Relaxed surfaces of Hf5Ge3 (P63/mcm)

Miller indices refer to the conventional cell with roughly a = 7.9 Å, c = 5.5 Å. A slab's termination, or an adsorbate's site, needn't be the most stable one. Unless it was free, the lattice is the bulk crystal's, which may come from another functional.

A (0001) slab (24 Ge and 40 Hf atoms), relaxed in r2SCAN:
64
Lattice="7.959 0 0 0 13.7853 0 0 0 26.0613" pbc="T T F"
Hf 4.032 2.363 7.547
Hf 0.052 4.529 7.547
Ge 4.818 0.023 8.692
Ge 1.571 2.671 8.716
Ge 5.551 4.221 8.716
Ge 0.839 6.87 8.692
Ge 5.515 9.576 8.856
Ge 1.536 11.102 8.856
Hf 6.962 1.746 9.039
Hf 2.982 5.147 9.039
Hf 5.871 6.907 9.121
Hf 3.009 8.545 9.079
Hf 6.989 12.133 9.079
Hf 1.891 13.771 9.121
Hf 0.003 9.155 10.045
Hf 3.982 11.523 10.045
Hf 3.967 2.299 10.25
Hf 7.947 4.594 10.25
Ge 2.424 9.603 11.617
Ge 6.403 11.075 11.617
Hf 0.992 1.722 11.692
Ge 6.389 2.689 11.652
Ge 2.41 4.204 11.652
Hf 4.971 5.171 11.692
Hf 1.97 6.904 11.663
Ge 7.088 6.905 11.663
Hf 4.978 8.641 11.705
Hf 0.998 12.037 11.705
Ge 3.108 13.773 11.663
Hf 5.95 13.774 11.663
Hf 3.967 2.307 13.048
Hf 7.947 4.586 13.048
Hf 0.012 9.2 13.013
Hf 3.992 11.478 13.013
Hf 2.009 0.012 14.398
Ge 4.851 0.013 14.399
Hf 6.961 1.749 14.356
Ge 1.556 2.71 14.444
Ge 5.535 4.183 14.444
Hf 2.981 5.144 14.356
Ge 0.871 6.88 14.399
Hf 5.989 6.881 14.398
Hf 2.988 8.615 14.369
Ge 5.549 9.581 14.409
Ge 1.569 11.097 14.409
Hf 6.967 12.063 14.369
Hf 0.012 9.192 15.812
Hf 3.992 11.486 15.812
Hf 3.977 2.263 16.016
Hf 7.956 4.63 16.016
Hf 6.068 0.015 16.94
Hf 2.088 6.878 16.94
Hf 0.97 1.653 16.982
Hf 4.95 5.24 16.982
Hf 4.977 8.639 17.022
Hf 0.997 12.039 17.022
Ge 6.423 2.684 17.205
Ge 2.444 4.209 17.205
Ge 2.408 9.564 17.345
Ge 6.388 11.114 17.345
Ge 7.12 6.915 17.37
Ge 3.141 13.763 17.37
Hf 7.907 9.256 18.515
Hf 3.927 11.422 18.515

A (11-22) slab (30 Ge and 50 Hf atoms), relaxed in r2SCAN:
80
Lattice="9.6919 0 0 0 13.7853 0 0 0 25.3469" pbc="T T F"
Ge 0.12 0 7.56
Ge 9.224 4.225 7.827
Ge 9.224 9.561 7.827
Hf 5.071 1.757 7.857
Hf 5.071 12.028 7.857
Hf 1.491 2.313 8.016
Hf 1.491 11.472 8.016
Hf 6.465 4.538 8.075
Hf 6.465 9.247 8.075
Ge 3.712 4.165 8.208
Ge 3.712 9.621 8.208
Hf 8.989 6.893 8.358
Hf 3.967 6.893 8.545
Ge 3.126 0 8.622
Hf 8.119 1.751 8.73
Hf 8.119 12.034 8.73
Ge 6.542 6.893 9.638
Hf 1.642 5.15 9.784
Hf 1.642 8.635 9.784
Ge 6.07 2.71 10.232
Ge 6.07 11.076 10.232
Hf 3.252 2.273 10.33
Hf 3.252 11.512 10.33
Hf 0.808 0 10.396
Hf 5.72 0 10.405
Hf 8.083 4.639 10.421
Hf 8.083 9.147 10.421
Ge 0.464 2.689 10.621
Ge 0.464 11.096 10.621
Hf 4.881 5.142 10.981
Hf 4.881 8.643 10.981
Ge 9.661 6.893 11.087
Ge 3.318 0 11.982
Hf 8.091 1.738 12.146
Hf 8.091 12.048 12.146
Ge 2.768 4.192 12.374
Ge 2.768 9.593 12.374
Hf 2.459 6.893 12.65
Hf 4.846 2.286 12.673
Hf 0 4.588 12.673
Hf 7.233 6.893 12.697
Hf 0 9.197 12.673
Hf 4.846 11.5 12.673
Ge 6.923 4.192 12.973
Ge 6.923 9.593 12.973
Hf 1.601 1.738 13.201
Hf 1.601 12.048 13.201
Ge 6.374 0 13.365
Ge 0.031 6.893 14.26
Hf 4.811 5.142 14.366
Hf 4.811 8.643 14.366
Ge 9.227 2.689 14.726
Ge 9.227 11.096 14.726
Hf 3.972 0 14.942
Hf 1.609 4.639 14.926
Hf 1.609 9.147 14.926
Hf 8.884 0 14.951
Hf 6.44 2.273 15.017
Hf 6.44 11.512 15.017
Ge 3.622 2.71 15.115
Ge 3.622 11.076 15.115
Hf 8.05 5.15 15.563
Hf 8.05 8.635 15.563
Ge 3.15 6.893 15.709
Hf 1.573 1.751 16.617
Hf 1.573 12.034 16.617
Ge 6.565 0 16.725
Hf 5.724 6.893 16.802
Hf 0.703 6.893 16.989
Ge 5.98 4.165 17.139
Ge 5.98 9.621 17.139
Hf 8.201 2.313 17.331
Hf 3.227 4.538 17.272
Hf 3.227 9.247 17.272
Hf 8.201 11.472 17.331
Hf 4.621 1.757 17.49
Ge 0.468 4.225 17.52
Ge 0.468 9.561 17.52
Hf 4.621 12.028 17.49
Ge 9.572 0 17.787

A (10-12) slab (24 Ge and 40 Hf atoms), relaxed in r2SCAN:
64
Lattice="7.959 0 0 0 14.8534 0 0 0 24.6966" pbc="T T F"
Ge 1.486 0.824 7.579
Ge 2.493 8.251 7.579
Hf 7.934 3.03 8.041
Hf 4.004 10.457 8.041
Ge 7.122 5.754 8.322
Hf 4.852 7.275 8.268
Ge 4.817 13.18 8.322
Hf 7.087 14.701 8.268
Hf 2.004 5.902 8.701
Hf 1.976 13.329 8.701
Hf 3.983 0.989 8.767
Hf 7.956 8.415 8.767
Hf 4.998 4.267 9.305
Hf 6.94 11.694 9.305
Ge 2.45 3.301 9.353
Ge 1.529 10.728 9.353
Ge 6.387 1.942 10.022
Ge 5.552 9.369 10.022
Hf 0.974 1.079 10.519
Hf 3.006 8.506 10.519
Hf 0.043 4.221 10.608
Hf 3.936 11.647 10.608
Ge 0.863 6.901 11.056
Hf 6.007 6.919 11.131
Ge 3.116 14.327 11.056
Hf 5.932 14.346 11.131
Hf 3.969 2.131 11.458
Hf 0.011 9.557 11.458
Hf 2.999 5.332 11.722
Hf 0.98 12.758 11.722
Ge 5.557 4.401 12.077
Ge 6.382 11.827 12.077
Ge 1.577 3.026 12.619
Ge 2.402 10.453 12.619
Hf 6.979 2.095 12.975
Hf 4.96 9.522 12.975
Hf 7.948 5.296 13.239
Hf 3.99 12.723 13.239
Hf 2.027 0.508 13.565
Ge 4.843 0.526 13.641
Hf 1.952 7.934 13.565
Ge 7.096 7.953 13.641
Hf 4.023 3.206 14.089
Hf 7.916 10.633 14.089
Hf 4.953 6.347 14.177
Hf 6.985 13.774 14.177
Ge 2.407 5.485 14.675
Ge 1.572 12.911 14.675
Ge 6.43 4.125 15.344
Ge 5.509 11.552 15.344
Hf 1.019 3.159 15.391
Hf 2.961 10.586 15.391
Hf 0.003 6.438 15.93
Hf 3.976 13.865 15.93
Hf 5.983 1.525 15.996
Hf 5.955 8.951 15.996
Hf 0.872 0.152 16.429
Ge 3.142 1.673 16.374
Hf 3.107 7.579 16.429
Ge 0.837 9.1 16.374
Hf 3.955 4.397 16.655
Hf 0.025 11.823 16.655
Ge 5.466 6.603 17.118
Ge 6.473 14.029 17.118
